Relaxed structures from a DFT study of interstitial Fe at the intrinsic stacking fault on (111) in Si (Fd-3m)

They can include metastable forms and reference structures, such as a clean host or a free molecule. Learned potentials proposed many of the starting structures, and made any amorphous part.

A guest at one site (FeSi192, net moment 4 μB), relaxed in r2SCAN:
193
Lattice="11.5496 -6.6682 0 0 13.3363 0 0 0 25.1894" pbc="T T T"
Si 5.779 -3.333 2.335
Si 9.63 -3.332 2.338
Si 0.005 0.003 2.337
Si 3.853 0.003 2.337
Si 7.702 0.002 2.335
Si 1.928 3.336 2.337
Si 5.78 3.337 2.334
Si 9.631 3.338 2.332
Si 0.003 6.671 2.335
Si 3.853 6.67 2.335
Si 7.706 6.672 2.332
Si 1.929 10.006 2.338
Si 7.704 -4.443 3.121
Si 1.929 -1.107 3.126
Si 5.777 -1.11 3.121
Si 9.628 -1.109 3.12
Si 0.005 2.225 3.126
Si 3.855 2.226 3.12
Si 7.707 2.227 3.115
Si 1.926 5.559 3.121
Si 5.781 5.561 3.115
Si 9.629 5.56 3.12
Si 0.004 8.894 3.121
Si 3.854 8.893 3.12
Si 7.704 -4.443 5.477
Si 1.928 -1.106 5.486
Si 5.777 -1.112 5.478
Si 9.626 -1.108 5.478
Si 0.006 2.223 5.486
Si 3.862 2.23 5.478
Si 7.711 2.229 5.469
Si 1.925 5.559 5.478
Si 5.785 5.564 5.469
Si 9.627 5.558 5.477
Si 0.004 8.894 5.477
Si 3.853 8.89 5.478
Si 5.79 1.114 6.246
Si 3.86 4.458 6.246
Si 9.627 -5.557 6.263
Si 3.85 -2.224 6.262
Si 7.702 -2.221 6.262
Si 11.548 -2.221 6.262
Si 1.94 1.12 6.268
Si 9.629 1.114 6.263
Si 7.703 4.448 6.26
Si 1.927 7.781 6.262
Si 5.779 7.782 6.263
Si 0.001 11.117 6.263
Si 7.688 -2.223 8.616
Si 11.496 -2.21 8.621
Si 1.906 1.101 8.628
Si 5.796 1.101 8.599
Si 9.624 1.116 8.618
Si 7.69 4.44 8.616
Si 11.534 4.44 8.618
Si 3.852 4.469 8.599
Si 1.918 7.77 8.616
Si 5.778 7.777 8.618
Si 9.612 7.77 8.618
Si 3.833 11.062 8.621
Si 9.595 -3.349 9.411
Si 3.882 -0.038 9.358
Si 7.71 -0.005 9.409
Si 11.542 0.006 9.412
Si 5.747 3.318 9.416
Si 9.613 3.334 9.41
Si 1.908 3.381 9.358
Si 3.85 6.68 9.409
Si 7.694 6.658 9.41
Si 11.529 6.657 9.411
Si 1.897 9.984 9.411
Si 5.776 9.993 9.412
Fe 3.409 1.969 10.598
Si 9.596 -3.348 11.781
Si 3.884 -0.043 11.83
Si 7.712 -0.005 11.782
Si 11.544 0.006 11.781
Si 5.754 3.322 11.782
Si 9.614 3.334 11.782
Si 1.905 3.386 11.83
Si 3.851 6.681 11.782
Si 7.694 6.659 11.782
Si 11.529 6.657 11.779
Si 1.898 9.985 11.781
Si 5.777 9.994 11.781
Si 7.689 -2.223 12.581
Si 11.495 -2.209 12.578
Si 1.907 1.101 12.562
Si 5.795 1.102 12.596
Si 9.626 1.116 12.578
Si 7.695 4.443 12.583
Si 11.535 4.439 12.578
Si 3.852 4.468 12.596
Si 1.919 7.77 12.581
Si 5.779 7.779 12.578
Si 9.611 7.77 12.578
Si 3.835 11.06 12.578
Si 9.628 -5.555 14.95
Si 1.948 1.125 14.941
Si 0.003 11.116 14.95
Si 7.703 -2.22 14.953
Si 11.548 -2.218 14.954
Si 5.785 1.118 14.969
Si 9.631 1.116 14.951
Si 3.861 4.452 14.969
Si 7.709 4.451 14.956
Si 1.929 7.781 14.953
Si 5.782 7.783 14.951
Si 3.853 11.111 14.954
Si 5.78 -3.332 15.743
Si 9.627 -3.333 15.742
Si 0.014 0.008 15.725
Si 3.86 0.001 15.739
Si 7.71 0.002 15.745
Si 1.931 3.343 15.739
Si 5.786 3.341 15.75
Si 9.63 3.338 15.744
Si 0.004 6.672 15.743
Si 3.857 6.677 15.745
Si 7.705 6.671 15.744
Si 1.926 10.004 15.742
Si 5.779 -3.331 18.098
Si 9.628 -3.332 18.098
Si 0.01 0.006 18.086
Si 3.855 0.001 18.096
Si 7.707 0.003 18.1
Si 1.928 3.339 18.096
Si 5.781 3.338 18.103
Si 9.63 3.337 18.099
Si 0.005 6.671 18.098
Si 3.855 6.673 18.1
Si 7.705 6.671 18.099
Si 1.928 10.005 18.098
Si 7.704 -4.443 18.884
Si 1.93 -1.108 18.88
Si 5.781 -1.108 18.882
Si 9.631 -1.11 18.884
Si 0.005 2.226 18.88
Si 3.854 2.225 18.879
Si 7.706 2.226 18.885
Si 1.93 5.561 18.882
Si 5.78 5.561 18.885
Si 9.634 5.562 18.877
Si 0.004 8.894 18.884
Si 3.854 8.896 18.884
Si 7.704 -4.442 21.241
Si 1.93 -1.108 21.238
Si 5.78 -1.108 21.24
Si 9.63 -1.109 21.241
Si 0.005 2.226 21.238
Si 3.854 2.225 21.238
Si 7.705 2.225 21.241
Si 1.93 5.56 21.24
Si 5.78 5.56 21.241
Si 9.632 5.561 21.236
Si 0.005 8.894 21.241
Si 3.854 8.895 21.241
Si 9.631 -5.553 22.024
Si 3.855 -2.219 22.025
Si 7.705 -2.22 22.026
Si 1.93 1.115 22.024
Si 5.779 1.115 22.025
Si 9.63 1.114 22.026
Si 0.006 4.448 22.025
Si 3.855 4.448 22.025
Si 7.707 4.45 22.023
Si 1.93 7.783 22.026
Si 5.779 7.783 22.026
Si 0.006 11.117 22.024
Si 9.631 -5.553 24.381
Si 3.854 -2.219 24.383
Si 7.705 -2.22 24.383
Si 1.93 1.114 24.382
Si 5.779 1.114 24.382
Si 9.629 1.114 24.383
Si 0.005 4.448 24.383
Si 3.854 4.448 24.382
Si 7.706 4.449 24.38
Si 1.929 7.783 24.383
Si 5.779 7.782 24.383
Si 0.006 11.118 24.381
Si 5.779 -3.331 25.168
Si 9.63 -3.332 25.169
Si 0.006 0.004 25.168
Si 3.854 0.003 25.169
Si 7.704 0.002 25.168
Si 1.93 3.336 25.169
Si 5.78 3.337 25.166
Si 9.631 3.338 25.165
Si 0.004 6.671 25.168
Si 3.854 6.671 25.168
Si 7.706 6.672 25.165
Si 1.93 10.006 25.169

A guest at one site (FeSi192, net moment 2 μB), relaxed in r2SCAN:
193
Lattice="11.5496 -6.6682 0 0 13.3363 0 0 0 25.1894" pbc="T T T"
Si 9.613 -3.328 2.326
Si 3.846 0.001 2.332
Si 7.693 0.004 2.333
Si 11.544 0.001 2.334
Si 1.92 3.338 2.333
Si 5.774 3.339 2.329
Si 9.619 3.336 2.335
Si 3.845 6.671 2.335
Si 7.695 6.671 2.334
Si 11.543 6.669 2.333
Si 1.919 9.999 2.329
Si 5.768 10.005 2.333
Si 7.692 -4.442 3.117
Si 11.537 -4.439 3.105
Si 5.77 -1.109 3.121
Si 9.617 -1.107 3.117
Si 3.85 2.227 3.108
Si 7.694 2.225 3.121
Si 11.544 2.223 3.119
Si 1.92 5.56 3.121
Si 5.771 5.56 3.118
Si 9.619 5.558 3.121
Si 3.844 8.893 3.121
Si 1.92 12.221 3.108
Si 11.516 -4.427 5.457
Si 5.772 -1.111 5.479
Si 9.616 -1.106 5.473
Si 3.859 2.233 5.462
Si 7.693 2.225 5.479
Si 11.544 2.222 5.475
Si 1.921 5.56 5.478
Si 5.771 5.561 5.475
Si 9.619 5.557 5.478
Si 3.843 8.894 5.479
Si 7.689 8.894 5.473
Si 1.92 12.21 5.462
Si 1.907 1.121 6.167
Si 3.849 -2.219 6.268
Si 7.697 -2.222 6.264
Si 11.54 -2.212 6.259
Si 5.771 1.11 6.268
Si 9.619 1.115 6.263
Si 7.694 4.448 6.265
Si 11.544 4.443 6.262
Si 3.848 4.45 6.262
Si 1.92 7.782 6.265
Si 5.768 7.782 6.263
Si 9.61 7.781 6.259
Si 1.999 1.068 8.472
Si 7.701 -2.225 8.621
Si 11.541 -2.217 8.613
Si 5.787 1.109 8.627
Si 9.628 1.114 8.619
Si 3.858 4.441 8.618
Si 7.702 4.447 8.621
Si 1.924 7.775 8.621
Si 5.773 7.774 8.619
Si 9.614 7.783 8.613
Si 0.007 11.107 8.618
Si 3.858 11.102 8.627
Si 9.625 -3.335 9.41
Si 3.86 -0.007 9.394
Si 7.71 -0.002 9.41
Si 11.547 0.002 9.409
Si 5.78 3.331 9.411
Si 9.627 3.334 9.409
Si 1.923 3.373 9.399
Si 11.514 6.649 9.399
Si 3.85 6.665 9.409
Si 7.696 6.668 9.409
Si 1.929 9.998 9.411
Si 5.781 9.992 9.41
Fe 1.518 1.345 10.598
Si 9.627 -3.336 11.784
Si 3.86 -0.007 11.797
Si 7.711 -0.002 11.783
Si 11.548 0.002 11.784
Si 5.779 3.33 11.783
Si 9.626 3.333 11.782
Si 1.925 3.375 11.788
Si 11.513 6.646 11.788
Si 3.851 6.666 11.782
Si 7.697 6.667 11.784
Si 1.93 9.999 11.783
Si 5.781 9.992 11.783
Si 7.702 -2.225 12.575
Si 11.543 -2.217 12.584
Si 5.787 1.107 12.57
Si 9.628 1.113 12.578
Si 3.858 4.443 12.578
Si 7.703 4.446 12.576
Si 1.925 7.776 12.576
Si 5.774 7.774 12.578
Si 9.616 7.781 12.584
Si 0.005 11.107 12.578
Si 3.859 11.103 12.57
Si 2.001 1.067 12.727
Si 3.844 -2.221 14.947
Si 5.769 1.114 14.947
Si 7.694 -2.22 14.95
Si 11.536 -2.214 14.957
Si 1.908 1.121 15.05
Si 9.618 1.115 14.952
Si 3.85 4.45 14.952
Si 7.696 4.448 14.951
Si 11.546 4.442 14.952
Si 1.92 7.78 14.951
Si 5.768 7.783 14.952
Si 9.61 7.786 14.957
Si 5.769 -3.33 15.74
Si 9.616 -3.33 15.748
Si 7.693 0.002 15.74
Si 11.542 0.007 15.745
Si 5.772 3.336 15.742
Si 9.619 3.336 15.743
Si 3.845 6.671 15.743
Si 7.69 6.67 15.745
Si 1.922 10.003 15.742
Si 3.854 -0.003 15.756
Si 1.917 3.364 15.759
Si 11.52 6.659 15.759
Si 5.769 -3.332 18.097
Si 9.617 -3.331 18.102
Si 3.849 0 18.109
Si 7.694 0.002 18.097
Si 11.544 0.005 18.1
Si 1.919 3.344 18.111
Si 5.771 3.336 18.098
Si 9.619 3.336 18.099
Si 3.845 6.671 18.099
Si 7.692 6.67 18.1
Si 11.538 6.667 18.111
Si 1.921 10.004 18.098
Si 11.542 -4.442 18.886
Si 5.774 -1.111 18.887
Si 9.619 -1.107 18.884
Si 3.846 2.226 18.885
Si 7.695 2.224 18.884
Si 11.544 2.227 18.884
Si 1.919 5.566 18.89
Si 5.768 5.558 18.884
Si 9.614 5.556 18.89
Si 3.846 8.894 18.884
Si 7.693 8.893 18.884
Si 1.919 12.226 18.885
Si 11.543 -4.443 21.242
Si 5.77 -1.11 21.242
Si 9.618 -1.108 21.241
Si 3.844 2.226 21.241
Si 7.694 2.225 21.24
Si 11.544 2.226 21.241
Si 1.919 5.562 21.244
Si 5.769 5.559 21.241
Si 9.617 5.558 21.244
Si 3.845 8.893 21.24
Si 7.693 8.893 21.241
Si 1.919 12.227 21.241
Si 9.618 -5.554 22.025
Si 3.845 -2.22 22.025
Si 7.694 -2.22 22.025
Si 11.544 -2.219 22.025
Si 1.919 1.114 22.025
Si 5.77 1.114 22.025
Si 9.619 1.114 22.026
Si 3.844 4.449 22.026
Si 7.693 4.447 22.026
Si 11.543 4.448 22.026
Si 1.92 7.784 22.026
Si 5.769 7.782 22.026
Si 9.618 -5.554 24.381
Si 7.692 -2.219 24.38
Si 11.543 -2.22 24.381
Si 1.919 1.114 24.382
Si 5.769 1.114 24.381
Si 9.619 1.114 24.383
Si 3.844 4.449 24.382
Si 7.695 4.448 24.382
Si 11.543 4.447 24.382
Si 1.919 7.781 24.382
Si 5.769 7.782 24.383
Si 3.844 11.116 24.381
Si 11.544 -6.666 25.166
Si 5.768 -3.331 25.166
Si 9.616 -3.33 25.162
Si 3.845 0.002 25.165
Si 7.693 0.003 25.166
Si 11.544 0.002 25.167
Si 1.919 3.337 25.166
Si 5.771 3.337 25.164
Si 9.619 3.336 25.168
Si 3.844 6.671 25.168
Si 7.695 6.671 25.167
Si 1.919 10.003 25.164

A guest at one site (FeSi192, net moment 2 μB), relaxed in r2SCAN:
193
Lattice="11.5496 -6.6682 0 0 13.3363 0 0 0 25.1894" pbc="T T T"
Si 5.774 -3.333 2.334
Si 9.625 -3.335 2.334
Si 0 0 2.342
Si 3.849 0.007 2.335
Si 7.698 0 2.342
Si 1.931 3.33 2.335
Si 5.768 3.33 2.335
Si 9.623 3.333 2.334
Si 0 6.667 2.334
Si 3.849 6.667 2.342
Si 7.699 6.667 2.334
Si 1.925 10.003 2.334
Si 7.7 -4.446 3.119
Si 1.928 -1.111 3.121
Si 5.771 -1.111 3.121
Si 9.625 -1.112 3.122
Si 0.002 2.224 3.121
Si 3.85 2.222 3.128
Si 7.697 2.225 3.121
Si 1.924 5.553 3.121
Si 5.775 5.553 3.121
Si 9.623 5.555 3.122
Si 0 8.89 3.119
Si 3.85 8.892 3.122
Si 7.699 -4.446 5.477
Si 1.925 -1.112 5.479
Si 5.774 -1.112 5.479
Si 9.625 -1.112 5.479
Si 0 2.223 5.479
Si 3.85 2.222 5.483
Si 7.699 2.223 5.479
Si 1.925 5.556 5.479
Si 5.775 5.556 5.479
Si 9.624 5.556 5.48
Si 0 8.89 5.477
Si 3.85 8.891 5.479
Si 9.625 -5.557 6.263
Si 3.85 -2.223 6.265
Si 7.7 -2.223 6.263
Si 1.924 1.111 6.265
Si 5.775 1.111 6.265
Si 9.625 1.111 6.263
Si 0 4.445 6.265
Si 3.85 4.446 6.265
Si 7.7 4.445 6.265
Si 1.925 7.779 6.263
Si 5.775 7.779 6.263
Si 0 11.113 6.263
Si 9.624 -5.557 8.619
Si 3.85 -2.223 8.62
Si 7.7 -2.223 8.619
Si 1.924 1.111 8.62
Si 5.775 1.111 8.62
Si 9.625 1.111 8.619
Si 0 4.445 8.62
Si 3.85 4.446 8.621
Si 7.7 4.445 8.62
Si 1.925 7.779 8.619
Si 5.775 7.779 8.619
Si 0 11.113 8.619
Si 5.775 -3.334 9.409
Si 9.625 -3.334 9.409
Si 0 0 9.409
Si 3.85 0 9.41
Si 7.7 0 9.409
Si 1.925 3.334 9.41
Si 5.775 3.334 9.41
Si 9.625 3.334 9.409
Si 0 6.668 9.409
Si 3.85 6.668 9.409
Si 7.7 6.668 9.409
Si 1.925 10.002 9.409
Si 5.775 -3.334 11.784
Si 9.625 -3.334 11.784
Si 0 0 11.783
Si 3.85 0 11.784
Si 7.7 0 11.784
Si 1.925 3.334 11.784
Si 5.775 3.334 11.784
Si 9.625 3.334 11.784
Si 0 6.668 11.784
Si 3.85 6.668 11.784
Si 7.7 6.668 11.783
Si 1.925 10.002 11.784
Si 9.625 -5.557 12.577
Si 3.85 -2.223 12.576
Si 7.7 -2.223 12.577
Si 1.925 1.111 12.576
Si 5.775 1.111 12.576
Si 9.625 1.111 12.577
Si 0 4.445 12.576
Si 3.85 4.445 12.576
Si 7.7 4.445 12.576
Si 1.925 7.779 12.577
Si 5.775 7.779 12.577
Si 0 11.113 12.577
Si 3.85 -2.224 14.95
Si -0.001 4.446 14.95
Si 7.701 4.446 14.95
Si 9.625 -5.557 14.951
Si 7.7 -2.223 14.951
Si 1.925 1.111 14.951
Si 5.775 1.111 14.951
Si 9.625 1.111 14.951
Si 3.85 4.446 14.951
Si 1.925 7.779 14.951
Si 5.775 7.779 14.951
Si 0 11.114 14.951
Si 5.775 -3.334 15.74
Si 9.625 -3.334 15.74
Si 0.001 0 15.741
Si 3.85 -0.001 15.739
Si 7.7 0 15.741
Si 1.925 3.334 15.738
Si 5.776 3.334 15.738
Si 9.625 3.334 15.74
Si 0 6.668 15.74
Si 3.85 6.668 15.741
Si 7.7 6.668 15.74
Si 1.925 10.002 15.74
Si 5.775 -3.335 18.096
Si 9.624 -3.335 18.096
Si 0.001 0 18.097
Si 3.85 -0.007 18.095
Si 7.699 0 18.097
Si 1.919 3.337 18.095
Si 5.781 3.337 18.095
Si 9.625 3.334 18.096
Si 0 6.668 18.096
Si 3.85 6.667 18.098
Si 7.7 6.668 18.096
Si 1.925 10.002 18.096
Si 7.7 -4.446 18.88
Si 5.775 -1.113 18.884
Si 9.624 -1.111 18.88
Si -0.001 2.222 18.884
Si 3.85 2.223 18.859
Si 7.701 2.222 18.884
Si 1.924 5.557 18.884
Si 5.776 5.557 18.884
Si 9.625 5.557 18.88
Si 0 8.891 18.88
Si 3.85 8.89 18.88
Si 1.925 12.224 18.884
Si 7.699 -4.446 21.237
Si 1.932 -1.114 21.242
Si 5.767 -1.114 21.242
Si 9.619 -1.109 21.237
Si 0.002 2.229 21.242
Si 3.85 2.222 21.207
Si 7.697 2.229 21.242
Si 1.919 5.55 21.242
Si 5.78 5.55 21.242
Si 9.63 5.559 21.237
Si 0 8.89 21.237
Si 3.85 8.884 21.237
Si 9.627 -5.554 22.022
Si 7.696 -2.223 22.022
Si 11.542 -2.219 22.021
Si 1.92 1.108 22.02
Si 5.779 1.108 22.02
Si 9.622 1.114 22.022
Si 7.706 4.449 22.022
Si 3.849 4.45 22.021
Si 1.923 7.775 22.022
Si 5.776 7.775 22.022
Si 0.004 11.113 22.022
Si 3.85 11.105 22.021
Fe 3.85 2.223 23.597
Si 9.62 -5.555 24.378
Si 3.849 -2.221 24.373
Si 7.699 -2.228 24.378
Si 1.899 1.096 24.392
Si 5.801 1.096 24.392
Si 9.63 1.114 24.378
Si 0.001 4.443 24.374
Si 7.696 4.443 24.374
Si 3.849 4.476 24.392
Si 1.92 7.781 24.378
Si 5.78 7.782 24.378
Si 0 11.107 24.378
Si 5.772 -3.332 25.166
Si 9.627 -3.334 25.166
Si 3.85 -0.006 25.171
Si 7.718 -0.01 25.174
Si 1.92 3.337 25.171
Si 5.778 3.336 25.171
Si 9.621 3.335 25.166
Si 0.001 6.664 25.166
Si 3.851 6.688 25.175
Si 7.699 6.664 25.166
Si 11.532 6.658 25.175
Si 1.927 10.004 25.166

A guest at one site (FeSi192, net moment 2 μB), relaxed in r2SCAN:
193
Lattice="11.5496 -6.6682 0 0 13.3363 0 0 0 25.1894" pbc="T T T"
Si 3.903 -0.06 0.049
Si 1.906 3.359 0.001
Si 5.791 3.352 0.002
Si 5.775 -3.33 2.339
Si 9.626 -3.329 2.339
Si 0.007 0.003 2.331
Si 7.705 -0.001 2.337
Si 9.627 3.339 2.337
Si 0.001 6.677 2.342
Si 3.852 6.671 2.337
Si 7.703 6.676 2.341
Si 1.928 10.007 2.34
Si 3.844 0.018 2.375
Si 1.92 3.352 2.354
Si 5.781 3.351 2.353
Si 7.702 -4.438 3.126
Si 1.922 -1.109 3.135
Si 5.776 -1.106 3.126
Si 9.629 -1.107 3.129
Si 0 2.225 3.123
Si 3.85 2.246 3.13
Si 7.704 2.224 3.121
Si 1.926 5.571 3.134
Si 5.778 5.57 3.134
Si 9.628 5.563 3.12
Si 0.002 8.898 3.126
Si 3.852 8.893 3.123
Si 7.702 -4.442 5.482
Si 5.779 -1.112 5.483
Si 9.628 -1.111 5.484
Si 0.001 2.223 5.48
Si 3.851 2.228 5.486
Si 7.702 2.223 5.479
Si 1.927 5.563 5.488
Si 5.777 5.563 5.488
Si 9.628 5.559 5.478
Si 0.001 8.894 5.483
Si 3.851 8.893 5.481
Si 1.923 12.223 5.489
Si 9.626 -5.555 6.266
Si 3.852 -2.222 6.266
Si 7.703 -2.221 6.269
Si 1.926 1.113 6.266
Si 5.777 1.113 6.265
Si 9.626 1.113 6.266
Si 0.003 4.446 6.267
Si 7.703 4.447 6.263
Si 11.548 4.447 6.271
Si 3.852 4.45 6.27
Si 1.926 7.785 6.269
Si 5.777 7.785 6.269
Si 9.625 -5.557 8.621
Si 3.85 -2.223 8.622
Si 7.701 -2.222 8.623
Si 1.925 1.112 8.621
Si 5.775 1.112 8.62
Si 9.625 1.112 8.62
Si 0.001 4.445 8.621
Si 3.85 4.447 8.623
Si 7.701 4.445 8.619
Si 11.548 4.446 8.624
Si 1.925 7.782 8.623
Si 5.775 7.782 8.623
Si 5.776 -3.333 9.411
Si 9.625 -3.334 9.41
Si 0 0.001 9.411
Si 3.85 0.001 9.409
Si 7.7 0.001 9.409
Si 1.926 3.334 9.411
Si 5.776 3.335 9.409
Si 9.625 3.334 9.411
Si 0 6.668 9.408
Si 3.85 6.67 9.41
Si 7.701 6.668 9.408
Si 1.925 10.004 9.411
Si 9.624 -3.336 11.783
Si 3.849 -0.001 11.783
Si 7.699 -0.001 11.783
Si 11.548 -0.002 11.781
Si 1.924 3.333 11.784
Si 5.775 3.333 11.782
Si 9.625 3.332 11.783
Si 3.849 6.667 11.782
Si 7.7 6.667 11.781
Si 1.923 10.001 11.784
Si 5.775 10.001 11.783
Si -0.001 13.335 11.784
Si 7.699 -2.223 12.575
Si 11.548 -2.224 12.574
Si 1.924 1.11 12.576
Si 5.774 1.11 12.575
Si 9.624 1.11 12.575
Si 3.849 4.444 12.575
Si 7.7 4.444 12.572
Si 11.548 4.444 12.577
Si 1.924 7.777 12.573
Si 5.774 7.776 12.573
Si 9.624 7.778 12.575
Si 3.849 11.111 12.573
Si 7.697 -2.224 14.948
Si 11.546 -2.225 14.946
Si 1.923 1.109 14.95
Si 5.774 1.109 14.948
Si 9.624 1.109 14.948
Si 3.847 4.443 14.948
Si 7.701 4.443 14.944
Si 1.923 7.773 14.945
Si 5.774 7.773 14.945
Si 9.622 7.777 14.948
Si 3.848 11.108 14.945
Si 11.546 4.443 14.951
Si 9.621 -3.336 15.735
Si 3.849 -0.006 15.733
Si 7.699 -0.001 15.738
Si 11.548 -0.004 15.736
Si 1.921 3.333 15.736
Si 5.777 3.335 15.73
Si 9.621 3.33 15.74
Si 3.848 6.666 15.738
Si 7.699 6.664 15.736
Si 11.547 6.667 15.74
Si 1.922 9.995 15.731
Si 5.773 9.995 15.731
Si 9.62 -3.339 18.089
Si 3.849 -0.024 18.087
Si 7.699 -0.004 18.094
Si 11.547 -0.008 18.092
Si 1.923 3.328 18.091
Si 5.778 3.33 18.082
Si 9.621 3.327 18.097
Si 3.847 6.665 18.094
Si 7.697 6.659 18.092
Si 11.545 6.666 18.096
Si 1.921 9.988 18.084
Si 5.774 9.987 18.084
Si 3.856 2.203 18.842
Si 11.544 -4.445 18.88
Si 5.78 -1.13 18.863
Si 9.623 -1.117 18.878
Si 7.693 2.218 18.886
Si 11.546 2.214 18.876
Si 1.924 5.551 18.878
Si 5.771 5.551 18.877
Si 9.622 5.551 18.88
Si 3.847 8.887 18.88
Si 7.698 8.881 18.875
Si 1.918 12.207 18.864
Si 11.516 -4.416 21.238
Si 5.793 -1.137 21.216
Si 9.619 -1.108 21.236
Si 7.686 2.244 21.249
Si 11.533 2.218 21.233
Si 3.796 2.281 21.168
Si 1.918 5.576 21.235
Si 5.771 5.571 21.235
Si 9.623 5.559 21.237
Si 3.839 8.901 21.24
Si 7.692 8.88 21.231
Si 1.908 12.206 21.215
Si 1.87 1.108 21.933
Si 3.851 -2.209 22.026
Si 7.709 -2.241 22.017
Si 11.548 -2.201 22.032
Si 5.793 1.077 22.002
Si 9.609 1.112 22.025
Si 11.54 4.434 22.018
Si 3.842 4.474 22.015
Si 7.692 4.463 22.032
Si 1.913 7.792 22.025
Si 5.765 7.788 22.023
Si 9.613 7.78 22.025
Fe 3.85 1.11 23.203
Si 9.64 -5.559 24.381
Si 7.701 -2.246 24.374
Si 11.54 -2.206 24.389
Si 1.907 1.145 24.405
Si 9.636 1.11 24.382
Si 3.849 4.431 24.381
Si 7.709 4.456 24.389
Si 1.934 7.77 24.383
Si 5.786 7.766 24.381
Si 0.007 11.095 24.374
Si 3.858 11.084 24.391
Si 5.83 1.114 24.474
Si 9.63 -3.338 25.171
Si 7.734 -0.031 25.168
Si 9.626 3.331 25.169
Si 0.007 6.677 25.175
Si 3.86 6.657 25.166
Si 7.716 6.672 25.173
Si 1.928 9.987 25.171
Si 5.782 9.982 25.171
Si 0.014 13.314 25.157
